Relaxed surfaces of Nb8AlBe3Mn12 (P2/m)

Miller indices refer to the conventional cell with roughly a = 8.3 Å, b = 5.0 Å, c = 8.0 Å, beta = 90.0°. A slab's termination, or an adsorbate's site, needn't be the most stable one. Unless it was free, the lattice is the bulk crystal's, which may come from another functional.

A (001) slab (4 Al, 12 Be, 48 Mn and 32 Nb atoms), relaxed in r2SCAN:
96
Lattice="8.3153 0 0 0 10.0544 0 0 0 30.7861" pbc="T T F"
Al 0.05 9.993 7.297
Be 4.245 7.578 7.697
Nb 1.56 7.691 8.132
Nb 5.643 9.882 8.137
Nb 1.257 2.402 8.201
Nb 5.424 5.156 8.203
Mn 7.596 3.776 9.341
Mn 7.661 6.317 9.336
Mn 3.487 1.232 9.363
Mn 7.609 1.237 9.382
Mn 5.549 2.497 9.438
Mn 3.452 3.771 9.355
Mn 1.403 5.04 9.43
Mn 3.467 6.308 9.4
Mn 3.505 8.803 9.437
Mn 7.655 8.788 9.44
Mn 5.607 7.548 9.522
Mn 1.44 10.045 9.496
Nb 1.362 2.514 10.892
Nb 5.525 5.033 10.899
Nb 1.396 7.548 10.904
Nb 5.543 10.046 10.909
Be 8.298 0.014 11.385
Be 4.13 2.519 11.403
Be 8.296 5.024 11.372
Be 4.135 7.537 11.419
Nb 2.78 0 11.914
Nb 6.922 2.507 11.891
Nb 2.782 5.034 11.893
Nb 6.931 7.54 11.912
Mn 6.89 0.002 13.322
Mn 0.698 1.279 13.325
Mn 0.702 3.75 13.32
Mn 6.895 5.024 13.327
Mn 0.7 6.302 13.325
Mn 0.697 8.78 13.332
Mn 4.834 1.254 13.393
Mn 2.772 2.517 13.41
Mn 4.837 3.778 13.389
Mn 4.834 6.276 13.391
Mn 2.766 7.54 13.401
Mn 4.832 8.805 13.396
Nb 2.808 -0.001 14.887
Nb 6.925 2.514 14.88
Nb 2.815 5.029 14.88
Nb 6.923 7.541 14.888
Al 8.314 0.001 15.393
Be 4.166 2.514 15.396
Al 0.01 5.028 15.394
Be 4.158 7.541 15.391
Nb 5.51 0.002 15.906
Nb 1.401 2.513 15.898
Nb 5.517 5.026 15.9
Nb 1.399 7.541 15.907
Mn 3.49 1.249 17.395
Mn 5.558 2.513 17.385
Mn 3.492 3.777 17.391
Mn 3.49 6.281 17.393
Mn 5.552 7.544 17.377
Mn 3.487 8.805 17.398
Mn 7.624 1.275 17.461
Mn 7.628 3.752 17.454
Mn 1.435 5.029 17.465
Mn 7.626 6.306 17.462
Mn 7.622 8.777 17.466
Mn 1.429 10.051 17.459
Nb 5.542 0.006 18.894
Nb 1.393 2.513 18.875
Nb 5.544 5.027 18.873
Nb 1.402 7.534 18.895
Be 4.189 2.51 19.368
Be 0.026 5.041 19.401
Be 4.194 7.546 19.383
Be 0.028 10.051 19.414
Nb 2.799 0.005 19.887
Nb 6.927 2.52 19.882
Nb 2.781 5.019 19.878
Nb 6.962 7.541 19.894
Mn 2.717 2.521 21.265
Mn 0.669 3.761 21.346
Mn 4.819 3.775 21.349
Mn 6.884 5.017 21.29
Mn 2.775 7.524 21.348
Mn 6.92 0.012 21.356
Mn 4.857 1.28 21.386
Mn 0.714 6.264 21.405
Mn 4.837 6.259 21.423
Mn 0.728 8.802 21.445
Mn 4.871 8.798 21.431
Mn 0.662 1.29 21.451
Nb 2.9 0.13 22.583
Nb 2.68 4.855 22.649
Nb 7.066 7.427 22.586
Nb 6.763 2.663 22.655
Be 4.079 2.551 23.089
Al 8.273 4.964 23.489

A (001) slab (2 Al, 6 Be, 24 Mn and 16 Nb atoms, net moment 3.4 μB), relaxed in r2SCAN with the first 16 atoms held:
48
Lattice="5.0272 0 0 0 8.3153 0 0 0 29.2926" pbc="T T F"
Nb 0 2.813 12.886
Nb 2.514 6.922 12.879
Al 0 0.004 13.389
Be 2.514 4.162 13.389
Nb 2.514 1.402 13.9
Nb 0 5.511 13.893
Mn 1.249 3.495 15.395
Mn 3.778 3.495 15.395
Mn 2.514 5.555 15.393
Mn 0 1.435 15.464
Mn 1.278 7.615 15.454
Mn 3.75 7.615 15.454
Nb 2.514 1.395 16.875
Nb 0 5.534 16.888
Be 0 0.006 17.391
Be 2.514 4.164 17.391
Mn 1.257 3.451 7.427
Mn 3.77 3.451 7.427
Mn 1.258 7.599 7.411
Mn 3.769 7.599 7.411
Mn 0 1.374 7.479
Mn 2.514 5.529 7.509
Nb 2.514 1.387 8.863
Nb 0 5.531 8.877
Be 2.514 4.129 9.445
Be 0 8.297 9.411
Nb 0 2.777 9.92
Nb 2.514 6.929 9.919
Mn 1.274 0.693 11.315
Mn 3.753 0.693 11.315
Mn 0 6.879 11.306
Mn 2.514 2.756 11.387
Mn 1.251 4.822 11.382
Mn 3.776 4.822 11.382
Nb 0 2.791 17.881
Nb 2.514 6.936 17.903
Mn 1.265 0.7 19.345
Mn 3.762 0.7 19.345
Mn 1.256 4.854 19.347
Mn 3.771 4.854 19.347
Mn 2.514 2.794 19.366
Mn 0 6.943 19.37
Nb 0 2.874 20.791
Nb 2.514 7.008 20.827
Be 2.514 4.26 21.309
Al 0 0.082 21.625
Nb 2.514 1.547 21.616
Nb 0 5.559 21.61

A (010) slab (3 Al, 9 Be, 36 Mn and 24 Nb atoms), relaxed in r2SCAN with the first 24 atoms held:
72
Lattice="8.0031 0 0 -0.0044 8.3153 0 0 0 28.6127" pbc="T T F"
Al 0 0 12.417
Be 4.002 0 12.417
Mn 5.928 1.43 12.417
Nb 0.502 2.809 12.417
Nb 3.497 2.787 12.417
Nb 4.502 5.528 12.417
Nb 7.497 5.507 12.417
Mn 2.071 6.886 12.417
Mn 2.065 0.706 13.695
Mn 5.995 3.49 13.666
Mn 2.003 4.825 13.666
Mn 5.934 7.609 13.695
Nb 4.516 1.389 14.931
Nb 7.492 1.398 14.931
Mn 2.002 2.766 14.931
Be -0.002 4.158 14.931
Be 3.999 4.158 14.931
Mn 5.996 5.549 14.931
Nb 0.507 6.918 14.931
Nb 3.482 6.926 14.931
Mn 2.065 0.706 16.167
Mn 5.995 3.49 16.196
Mn 2.003 4.825 16.196
Mn 5.934 7.609 16.167
Al 0 0.001 7.259
Mn 5.9 1.485 7.336
Mn 2.098 6.83 7.336
Nb 0.491 2.84 7.64
Nb 3.426 2.849 7.634
Nb 4.572 5.465 7.634
Nb 7.507 5.477 7.64
Be 4.002 0 7.7
Mn 2.021 0.692 8.577
Mn 5.99 3.506 8.603
Mn 2.008 4.81 8.603
Mn 5.978 7.624 8.577
Nb 4.493 1.424 9.9
Nb 7.507 1.42 9.899
Be -0.002 4.158 9.929
Be 3.999 4.158 9.924
Nb 0.491 6.896 9.899
Nb 3.506 6.892 9.9
Mn 1.996 2.772 9.971
Mn 6.002 5.543 9.971
Mn 2.064 0.685 11.115
Mn 5.934 7.631 11.115
Mn 5.996 3.471 11.154
Mn 2.003 4.844 11.154
Al 0 0 17.406
Be 4.002 0 17.439
Mn 5.931 1.435 17.401
Nb 0.506 2.798 17.428
Nb 3.49 2.774 17.428
Nb 4.509 5.542 17.428
Nb 7.493 5.518 17.428
Mn 2.067 6.88 17.401
Mn 5.995 3.491 18.746
Mn 2.003 4.824 18.746
Mn 2.052 0.655 18.767
Mn 5.947 7.66 18.766
Nb 4.47 1.387 19.81
Nb 7.526 1.398 19.813
Be -0.002 4.157 19.822
Be 3.999 4.158 19.829
Nb 0.473 6.918 19.813
Nb 3.528 6.928 19.81
Mn 1.998 2.74 20.004
Mn 6 5.575 20.004
Mn 1.989 0.309 21.385
Mn 6.008 3.175 21.362
Mn 1.99 5.141 21.362
Mn 6.01 8.006 21.385

A (011) slab (3 Al, 9 Be, 36 Mn and 24 Nb atoms, net moment 0.5 μB), relaxed in r2SCAN with the first 24 atoms held:
72
Lattice="8.3153 0 0 0.0043 9.451 0 0 0 26.7626" pbc="T T F"
Nb 6.924 1.059 11.647
Nb 5.507 5.775 11.653
Be 4.156 0.623 11.921
Mn 0.705 2.92 11.938
Mn 4.824 2.985 11.931
Al 8.315 5.348 11.921
Mn 3.491 7.711 11.912
Mn 7.611 7.776 11.905
Nb 1.387 0.186 12.195
Nb 2.808 4.922 12.189
Mn 6.885 3.592 13.025
Mn 5.55 8.382 12.984
Nb 2.785 2.386 13.782
Nb 1.398 7.117 13.778
Be 8.313 1.96 14.05
Mn 4.824 4.314 14.046
Be 4.158 6.685 14.05
Mn 7.611 9.091 13.998
Mn 0.705 4.279 14.102
Mn 3.491 9.057 14.054
Nb 5.526 1.533 14.317
Nb 6.918 6.253 14.321
Mn 1.426 0.328 15.075
Mn 2.765 4.988 15.116
Mn 1.017 0.222 7.514
Mn 4.541 0.336 7.516
Mn 3.391 5.032 7.523
Mn 7.698 5.197 7.492
Al 0.06 2.761 7.567
Nb 5.545 3.091 7.626
Nb 6.931 7.873 7.67
Be 4.155 7.479 7.959
Nb 2.845 2.351 8.15
Nb 1.41 7.07 8.21
Mn 6.921 0.908 8.634
Mn 5.516 5.671 8.715
Nb 1.389 4.488 9.538
Nb 2.794 9.174 9.612
Mn 7.591 6.464 9.719
Mn 0.696 1.639 9.774
Mn 4.869 1.637 9.778
Be 4.156 4 9.818
Mn 3.486 6.35 9.813
Be 0.015 8.77 9.798
Nb 6.904 3.595 10.038
Nb 5.544 8.319 10.071
Mn 2.782 2.314 10.898
Mn 1.411 7.115 10.865
Nb 6.908 3.717 15.925
Nb 5.531 8.446 15.916
Mn 3.482 0.967 16.16
Mn 7.631 0.995 16.177
Be 4.174 3.304 16.192
Mn 0.71 5.609 16.202
Mn 4.811 5.655 16.197
Al 8.303 8.005 16.191
Nb 2.781 7.609 16.442
Nb 1.42 2.861 16.46
Mn 5.554 1.575 17.253
Mn 6.876 6.221 17.322
Nb 1.34 0.322 17.948
Nb 2.828 5.041 17.944
Be 0.021 4.518 18.098
Be 4.137 9.291 18.069
Mn 3.489 2.288 18.39
Mn 7.678 2.271 18.398
Nb 5.526 4.199 18.392
Mn 4.785 7.016 18.379
Nb 6.873 8.986 18.396
Mn 0.663 6.949 18.492
Mn 1.43 3.08 19.533
Mn 2.76 7.835 19.525

A (101) slab (2 Al, 6 Be, 24 Mn and 16 Nb atoms, net moment 0.2 μB), relaxed in r2SCAN with the first 18 atoms held:
48
Lattice="5.0272 0 0 0 11.544 0 0 0 26.0743" pbc="T T F"
Nb 2.514 0.92 11.006
Mn 0 8.634 11.104
Be 2.514 5.331 11.607
Al 0 11.103 11.607
Mn 0 2.028 12.11
Nb 2.514 9.741 12.208
Mn 1.249 7.196 12.581
Mn 3.778 7.196 12.581
Nb 0 4.692 12.92
Nb 2.514 2.978 13.155
Mn 1.278 0.482 13.584
Mn 3.75 0.482 13.584
Nb 0 9.428 13.917
Mn 2.514 5.713 14.011
Be 0 2.334 14.489
Be 2.514 8.106 14.489
Mn 2.514 10.499 14.968
Nb 0 6.785 15.062
Nb 2.514 8.981 7.725
Mn 1.253 6.481 7.761
Mn 3.774 6.481 7.761
Mn 2.514 0.383 8.076
Nb 0 3.758 8.409
Be 0 8.307 8.74
Be 2.514 2.603 8.881
Mn 2.514 4.979 9.211
Nb 0 1.263 9.34
Mn 1.272 10.227 9.549
Mn 3.755 10.227 9.549
Nb 2.514 7.687 10.083
Nb 0 5.934 10.307
Mn 1.26 3.464 10.665
Mn 3.767 3.464 10.665
Mn 1.256 4.217 15.395
Mn 3.771 4.217 15.395
Nb 2.514 1.72 15.789
Nb 0 11.499 16.031
Mn 1.256 8.979 16.431
Mn 3.771 8.979 16.431
Nb 2.514 6.441 16.732
Mn 0 2.621 16.874
Be 2.514 10.898 17.33
Al 0 5.079 17.503
Nb 2.514 3.78 17.65
Mn 0 7.506 18.007
Mn 1.259 1.153 18.366
Mn 3.768 1.153 18.366
Nb 0 10.274 18.367

A (100) slab (2 Al, 6 Be, 24 Mn and 16 Nb atoms, net moment 1.2 μB), relaxed in r2SCAN with the first 18 atoms held:
48
Lattice="5.0272 0 0 0 8.0031 0 0 0 30.0742" pbc="T T F"
Mn 1.249 5.991 12.309
Mn 3.778 5.991 12.309
Be 2.514 3.995 12.977
Be 2.514 7.996 12.977
Mn 1.249 1.999 13.645
Mn 3.778 1.999 13.645
Nb 0 4.497 14.348
Nb 0 7.492 14.326
Mn 2.514 5.992 14.369
Nb 2.514 0.502 15.737
Mn 0 2.066 15.705
Nb 2.514 3.478 15.746
Mn 1.278 5.929 16.429
Mn 3.75 5.929 16.429
Be 0 3.993 17.135
Al 0 7.994 17.135
Mn 1.278 2.056 17.841
Mn 3.75 2.056 17.841
Mn 0 2.2 7.159
Nb 2.514 3.446 7.606
Nb 2.514 0.689 7.661
Mn 1.29 5.876 8.051
Mn 3.737 5.876 8.051
Al 0 0.034 8.743
Be 0 3.943 8.9
Mn 1.249 2.048 9.524
Mn 3.778 2.048 9.524
Nb 2.514 4.478 10.233
Mn 0 5.937 10.227
Nb 2.514 7.498 10.177
Nb 0 0.499 11.613
Mn 2.514 1.993 11.586
Nb 0 3.487 11.626
Nb 2.514 4.519 18.531
Nb 2.514 7.465 18.535
Mn 0 5.918 18.585
Mn 2.514 1.989 19.911
Nb 0 3.494 19.937
Nb 0 0.467 19.956
Mn 1.268 5.984 20.671
Mn 3.76 5.984 20.671
Be 2.514 4.027 21.243
Be 2.514 7.944 21.247
Mn 1.243 1.986 22.029
Mn 3.785 1.986 22.029
Nb 0 4.477 22.394
Nb 0 7.492 22.4
Mn 2.514 5.982 22.828

A (10-1) slab (4 Al, 12 Be, 48 Mn and 32 Nb atoms), relaxed in r2SCAN:
96
Lattice="10.0544 0 0 0 11.5379 0 0 0 26.3156" pbc="T T F"
Al 0.003 0.204 7.378
Mn 2.464 3.174 7.719
Be 2.522 6.036 7.7
Mn 7.595 3.024 7.754
Nb 0.006 7.016 8.273
Nb 5.013 7.004 8.283
Mn 1.244 9.507 8.302
Mn 3.756 9.512 8.305
Mn 6.302 9.51 8.301
Mn 8.803 9.521 8.313
Nb 2.461 0.621 8.874
Nb 7.594 0.59 8.906
Nb 0.014 2.303 9.118
Nb 5.016 2.32 9.104
Mn 1.254 4.817 9.212
Mn 3.776 4.776 9.166
Mn 6.281 4.758 9.201
Mn 8.801 4.788 9.235
Nb 7.544 7.398 9.729
Nb 2.51 7.452 9.728
Mn 5.016 11.142 9.736
Mn 0.008 11.109 9.836
Be 2.513 2.986 10.291
Be 7.548 2.956 10.304
Be 5.026 8.767 10.297
Be 10.053 8.753 10.3
Mn 0.013 6.39 10.676
Mn 5.014 6.376 10.654
Nb 7.539 10.129 10.87
Nb 2.51 10.159 10.875
Mn 1.241 1.129 11.301
Mn 3.774 1.124 11.263
Mn 6.275 1.121 11.267
Mn 8.818 1.122 11.304
Nb 0.01 3.622 11.585
Nb 5.014 3.608 11.554
Nb 7.545 5.346 11.816
Nb 2.514 5.353 11.798
Mn 1.274 7.932 12.18
Mn 3.754 7.931 12.175
Mn 6.3 7.924 12.16
Mn 8.78 7.925 12.167
Nb 5.025 10.432 12.514
Nb 10.053 10.424 12.556
Mn 2.511 2.614 12.697
Mn 7.542 2.598 12.698
Al 5.028 5.985 13.147
Be 2.514 0.229 13.161
Be 7.54 0.212 13.155
Al 0.001 5.994 13.168
Mn 2.515 9.381 13.618
Mn 7.538 9.366 13.619
Nb 10.052 1.548 13.802
Nb 5.026 1.555 13.759
Mn 6.301 4.047 14.135
Mn 8.782 4.049 14.14
Mn 3.753 4.055 14.149
Mn 1.273 4.055 14.156
Nb 2.517 6.633 14.5
Nb 7.541 6.626 14.517
Nb 5.037 8.358 14.731
Nb 10.041 8.371 14.761
Mn 1.247 10.859 15.048
Mn 3.79 10.857 15.012
Mn 6.269 10.85 15.015
Mn 8.801 10.855 15.053
Nb 7.538 1.821 15.44
Nb 2.512 1.85 15.446
Mn 5.04 5.59 15.639
Mn 10.042 5.603 15.661
Be -0.001 3.213 16.019
Be 5.026 3.227 16.015
Be 2.521 9.023 16.012
Be 7.54 8.994 16.025
Mn 5.035 0.87 16.479
Mn 10.043 0.838 16.58
Nb 7.537 4.527 16.587
Nb 2.517 4.582 16.587
Mn 1.254 7.222 17.114
Mn 3.774 7.19 17.082
Mn 6.282 7.163 17.104
Mn 8.804 7.204 17.15
Nb 5.042 9.676 17.198
Nb 10.043 9.659 17.211
Nb 2.566 11.39 17.41
Nb 7.488 11.359 17.442
Mn 1.275 2.47 18.015
Mn 3.775 2.458 18.003
Mn 6.272 2.472 18.013
Mn 8.783 2.469 18.011
Nb 5.034 4.963 18.043
Nb 10.041 4.976 18.032
Be 7.55 5.944 18.616
Mn 7.492 8.805 18.597
Mn 2.567 8.955 18.561
Al 5.03 0.237 18.938

A (10-2) slab (3 Al, 9 Be, 36 Mn and 24 Nb atoms, net moment 0.5 μB), relaxed in r2SCAN with the first 28 atoms held:
72
Lattice="5.0272 0 0 0 18.4523 0 0 0 26.1101" pbc="T T F"
Mn 2.514 4.132 10.997
Nb 0 10.241 11.155
Nb 2.514 8.531 11.456
Mn 0 14.596 11.507
Mn 1.278 5.962 11.945
Mn 3.75 5.962 11.945
Nb 0 0.56 12.053
Be 2.514 2.013 12.193
Be 2.514 11.239 12.193
Nb 0 3.466 12.334
Mn 1.278 16.516 12.442
Mn 3.75 16.516 12.442
Mn 0 7.882 12.88
Nb 2.514 13.947 12.931
Nb 0 12.236 13.232
Mn 2.514 18.346 13.39
Mn 1.249 9.768 13.712
Mn 3.778 9.768 13.712
Nb 2.514 4.284 13.859
Be 0 5.759 13.997
Al 0 14.985 13.997
Nb 2.514 7.234 14.135
Mn 1.249 1.75 14.282
Mn 3.778 1.75 14.282
Mn 2.514 11.625 14.603
Nb 0 17.734 14.761
Mn 0 3.636 15.114
Nb 2.514 16.023 15.063
Mn 2.514 14.844 7.329
Nb 2.514 1.241 8.258
Mn 1.258 16.911 8.29
Mn 3.77 16.911 8.29
Mn 1.273 8.992 8.73
Mn 3.754 8.992 8.73
Nb 0 11.738 8.675
Be 2.514 3.87 8.773
Be 2.514 12.97 8.77
Nb 0 14.43 8.81
Mn 0 0.356 9.276
Nb 2.514 6.422 9.486
Nb 0 4.644 9.675
Mn 2.514 10.797 9.808
Mn 1.244 2.305 10.087
Mn 3.783 2.305 10.087
Al 0 7.435 10.302
Nb 2.514 15.225 10.281
Be 0 16.707 10.414
Nb 2.514 18.205 10.523
Mn 1.256 12.701 10.72
Mn 3.771 12.701 10.72
Mn 1.273 13.479 15.528
Mn 3.754 13.479 15.528
Nb 0 8.042 15.655
Be 2.514 0.349 15.795
Be 2.514 9.543 15.755
Nb 0 11.001 15.907
Mn 1.272 5.482 16.084
Mn 3.755 5.482 16.084
Nb 2.514 3.021 16.466
Mn 0 15.438 16.513
Nb 0 1.292 16.669
Mn 2.514 7.437 16.895
Nb 2.514 11.79 17.402
Mn 1.257 17.378 17.36
Mn 3.77 17.378 17.36
Be 0 13.227 17.465
Nb 2.514 14.503 17.533
Al 0 3.828 17.711
Nb 0 6.613 17.927
Mn 1.256 9.321 17.876
Mn 3.771 9.321 17.876
Mn 0 11.343 18.896

A (11-1) slab (3 Al, 9 Be, 36 Mn and 24 Nb atoms, net moment 0.9 μB), relaxed in r2SCAN with the first 27 atoms held:
72
Lattice="9.451 0 0 -2.6778 9.3406 0 0 0 25.6077" pbc="T T F"
Nb 3.674 8.658 10.638
Mn 8.534 1.169 11.23
Mn 7.846 3.56 11.216
Mn 7.135 5.856 11.18
Mn 6.464 8.178 11.196
Be 0.714 2.909 11.491
Be -0.624 7.579 11.491
Mn 3.034 2.257 11.767
Mn 2.346 4.648 11.753
Mn 1.738 6.98 11.787
Mn 1.067 9.302 11.803
Nb 4.528 6.5 12.345
Nb 5.873 1.788 12.37
Nb 1.142 0.55 13
Nb -0.187 5.24 12.997
Mn 6.531 4.514 13.079
Mn 5.135 9.141 13.078
Al 4.103 3.878 13.386
Be 2.764 8.548 13.386
Mn 1.675 3.242 13.693
Mn 0.393 7.956 13.694
Nb 8.392 2.517 13.775
Nb 7.064 7.207 13.773
Nb 3.678 1.256 14.428
Nb 2.333 5.968 14.403
Mn 6.467 0.776 14.985
Mn 4.461 7.795 14.969
Mn 1.05 1.465 7.389
Mn 0.43 3.888 7.354
Mn -0.252 6.156 7.427
Mn -0.95 8.514 7.358
Mn 5.623 0.238 7.854
Mn 4.97 2.693 7.866
Be 3.257 0.951 7.994
Mn 4.404 4.994 7.999
Be 1.99 5.652 8.013
Mn 3.794 7.356 8.038
Nb 7.155 4.623 8.65
Nb 5.853 9.149 8.698
Nb 2.46 3.25 9.203
Mn -1.715 7.213 9.238
Nb 1.109 7.915 9.222
Mn -0.274 2.602 9.252
Al 6.787 1.931 9.55
Be 5.422 6.595 9.697
Mn 4.385 1.311 9.909
Mn 3.1 6.003 9.945
Nb 1.598 0.559 10.028
Nb 0.267 5.261 10.024
Nb 5.035 4.036 10.608
Mn 5.854 3.082 15.008
Mn 5.177 5.496 15.007
Be 8.827 0.167 15.257
Be 7.5 4.834 15.282
Mn 1.049 1.848 15.509
Mn -0.288 6.528 15.531
Mn 0.391 4.209 15.613
Mn -0.947 8.903 15.572
Nb 3.202 3.755 16.126
Nb 1.847 8.436 16.101
Nb 7.932 2.478 16.667
Nb 6.629 7.187 16.656
Be 2.736 1.17 16.971
Mn 3.917 6.463 17.04
Mn 5.08 1.71 17.052
Nb 5.793 4.451 17.33
Al 1.487 5.879 17.307
Nb 4.485 9.155 17.325
Mn 0.346 0.533 17.579
Mn -1.043 5.187 17.651
Nb 1.03 3.199 17.832
Nb -0.349 8.066 17.824

A (201) slab (3 Al, 9 Be, 36 Mn and 24 Nb atoms, net moment 0.1 μB), relaxed in r2SCAN with the first 26 atoms held:
72
Lattice="5.0272 0 0 0 18.0411 0 0 0 25.8062" pbc="T T F"
Nb 0 4.115 11.039
Nb 2.514 13.107 11.079
Mn 1.249 6.656 11.591
Mn 3.778 6.656 11.591
Mn 1.278 15.712 11.652
Mn 3.75 15.712 11.652
Be 2.514 8.735 11.918
Be 0 17.756 11.918
Mn 1.278 1.759 12.185
Mn 3.75 1.759 12.185
Mn 1.249 10.814 12.246
Mn 3.778 10.814 12.246
Nb 2.514 4.363 12.758
Nb 0 13.356 12.798
Nb 0 8.549 13.366
Nb 2.514 17.572 13.389
Mn 0 5.766 13.45
Mn 2.514 14.707 13.452
Al 0 3.266 13.763
Be 2.514 12.286 13.763
Mn 0 0.765 14.075
Nb 2.514 7 14.137
Mn 2.514 9.866 14.074
Nb 0 16.023 14.159
Nb 0 11.217 14.727
Nb 2.514 2.168 14.767
Nb 2.514 6.084 7.692
Mn 1.247 8.577 7.842
Mn 3.78 8.577 7.842
Mn 1.295 17.667 7.937
Mn 3.732 17.667 7.937
Be 2.514 1.585 8.465
Mn 1.253 3.818 8.495
Mn 3.774 3.818 8.495
Be 0 10.488 8.462
Mn 1.294 12.65 8.458
Mn 3.733 12.65 8.458
Nb 0 6.278 9.12
Nb 2.514 15.213 9.158
Nb 2.514 10.413 9.629
Nb 0 1.451 9.695
Mn 2.514 7.579 9.763
Mn 0 16.731 9.756
Al 0 14.233 10.038
Be 2.514 5.197 10.129
Mn 2.514 2.79 10.392
Mn 0 11.71 10.393
Nb 0 8.899 10.517
Nb 2.514 17.91 10.504
Mn 1.253 13.746 15.267
Mn 3.774 13.746 15.267
Mn 1.277 4.768 15.351
Mn 3.75 4.768 15.351
Be 0 6.84 15.558
Be 2.514 15.838 15.563
Mn 1.265 17.887 15.942
Mn 3.763 17.887 15.942
Mn 1.266 8.9 15.969
Mn 3.761 8.9 15.969
Nb 2.514 11.466 16.401
Nb 0 2.418 16.452
Nb 2.514 6.62 16.865
Nb 0 15.63 16.972
Mn 0 12.848 17.227
Be 2.514 1.262 17.273
Mn 2.514 3.646 17.303
Nb 0 5.063 17.532
Nb 2.514 14.065 17.542
Al 0 10.418 17.564
Mn 0 7.71 17.884
Mn 2.514 16.776 17.867
Nb 0 0.256 18.036

A (20-1) slab (3 Al, 9 Be, 36 Mn and 24 Nb atoms, net moment 0.1 μB), relaxed in r2SCAN with the first 24 atoms held:
72
Lattice="5.0272 0 0 0 18.0333 0 0 0 25.282" pbc="T T F"
Nb 0 6.544 11.08
Nb 2.514 15.58 11.091
Mn 1.249 4.003 11.609
Mn 3.778 4.003 11.609
Mn 1.278 13.089 11.615
Mn 3.75 13.089 11.615
Be 2.514 1.915 11.941
Al 0 10.932 11.941
Mn 1.278 8.774 12.267
Mn 3.75 8.774 12.267
Mn 1.249 17.861 12.273
Mn 3.778 17.861 12.273
Nb 2.514 6.284 12.791
Nb 0 15.32 12.802
Nb 0 2.09 13.371
Mn 0 5.013 13.406
Nb 2.514 11.123 13.417
Mn 2.514 13.984 13.472
Be 0 7.381 13.786
Be 2.514 16.398 13.786
Mn 2.514 0.778 14.1
Nb 2.514 3.639 14.156
Mn 0 9.75 14.166
Nb 0 12.672 14.202
Nb 2.514 4.637 7.711
Nb 0 13.55 7.708
Mn 1.251 2.184 7.871
Mn 3.776 2.184 7.871
Mn 1.264 11.024 7.879
Mn 3.763 11.024 7.879
Al 0 17.996 8.086
Mn 1.252 6.846 8.532
Mn 3.775 6.846 8.532
Be 2.514 9.066 8.492
Mn 1.265 15.766 8.548
Mn 3.762 15.766 8.548
Nb 0 4.398 9.159
Nb 2.514 13.365 9.156
Nb 2.514 0.203 9.621
Nb 0 9.209 9.635
Mn 0 12.118 9.722
Mn 2.514 3.074 9.796
Be 2.514 5.461 10.156
Be 0 14.473 10.158
Mn 2.514 7.865 10.418
Mn 0 16.885 10.418
Nb 0 1.721 10.506
Nb 2.514 10.744 10.519
Nb 2.514 8.442 14.778
Nb 0 17.446 14.784
Mn 1.275 5.982 15.289
Mn 3.753 5.982 15.289
Mn 1.247 14.938 15.284
Mn 3.78 14.938 15.284
Al 0 3.787 15.589
Be 2.514 12.842 15.573
Mn 1.258 10.756 16.016
Mn 3.769 10.756 16.016
Mn 1.277 1.646 16.061
Mn 3.75 1.646 16.061
Nb 0 8.239 16.489
Nb 2.514 17.238 16.511
Nb 2.514 4.077 16.926
Nb 0 13.055 16.887
Be 2.514 9.251 17.23
Be 0 0.187 17.269
Mn 2.514 6.923 17.32
Mn 0 15.904 17.298
Nb 2.514 14.628 17.508
Nb 0 5.67 17.581
Mn 2.514 11.888 17.912
Mn 0 2.809 18.036

A (110) slab (3 Al, 9 Be, 36 Mn and 24 Nb atoms), relaxed in r2SCAN:
72
Lattice="8.0031 0 0 -0.0044 9.7169 0 0 0 26.3011" pbc="T T F"
Mn 5.807 4.645 7.246
Mn 5.998 9.483 7.339
Nb 7.357 2.118 7.615
Nb 4.62 2.172 7.641
Nb 7.388 7.116 7.629
Nb 4.632 7.151 7.64
Mn 1.984 0.856 8.002
Mn 2.098 3.246 8.042
Mn 2.163 5.754 7.977
Mn 1.989 8.138 8.109
Al 7.992 4.537 8.782
Be 7.973 9.357 8.947
Be 4.018 4.469 8.966
Be 4.015 9.368 8.957
Mn 5.958 3.258 9.543
Mn 6.003 0.779 9.649
Mn 5.927 5.679 9.632
Mn 5.997 8.141 9.562
Nb 0.471 1.998 10.251
Nb 3.511 2.003 10.282
Mn 2.04 4.454 10.277
Nb 0.48 6.891 10.278
Nb 3.51 6.886 10.293
Mn 1.997 9.304 10.276
Mn 5.936 2.006 11.693
Nb 4.516 4.397 11.724
Nb 7.485 4.402 11.713
Mn 5.998 6.873 11.714
Nb 4.51 9.239 11.724
Nb 7.489 9.218 11.714
Mn 2.067 0.688 12.402
Mn 2.06 3.168 12.414
Mn 1.996 5.579 12.415
Mn 1.997 7.994 12.421
Be 3.997 1.914 13.151
Al 7.999 1.914 13.151
Be 3.995 6.773 13.151
Be 7.996 6.773 13.151
Mn 5.934 0.66 13.887
Mn 5.927 3.141 13.899
Mn 5.993 5.551 13.881
Mn 5.994 7.966 13.887
Mn 2.058 1.823 14.608
Nb 0.5 4.327 14.587
Nb 3.48 4.307 14.577
Mn 1.992 6.671 14.587
Nb 0.505 9.143 14.589
Nb 3.474 9.148 14.577
Nb 4.482 1.826 16.019
Nb 7.523 1.83 16.05
Mn 5.992 4.241 16.025
Nb 4.479 6.66 16.008
Nb 7.51 6.654 16.023
Mn 5.949 9.091 16.024
Mn 1.991 3.05 16.652
Mn 1.993 5.405 16.74
Mn 2.063 7.866 16.668
Mn 2.036 0.571 16.76
Be 3.975 4.177 17.345
Be 3.972 9.077 17.336
Be 0.017 4.189 17.354
Al -0.002 9.007 17.518
Mn 6.001 5.407 18.192
Mn 5.896 0.583 18.258
Mn 6.01 2.973 18.3
Mn 5.827 7.791 18.325
Nb 0.638 1.708 18.686
Nb 3.376 1.656 18.66
Nb 0.602 6.429 18.673
Nb 3.358 6.394 18.662
Mn 1.992 4.061 18.962
Mn 2.182 8.9 19.055
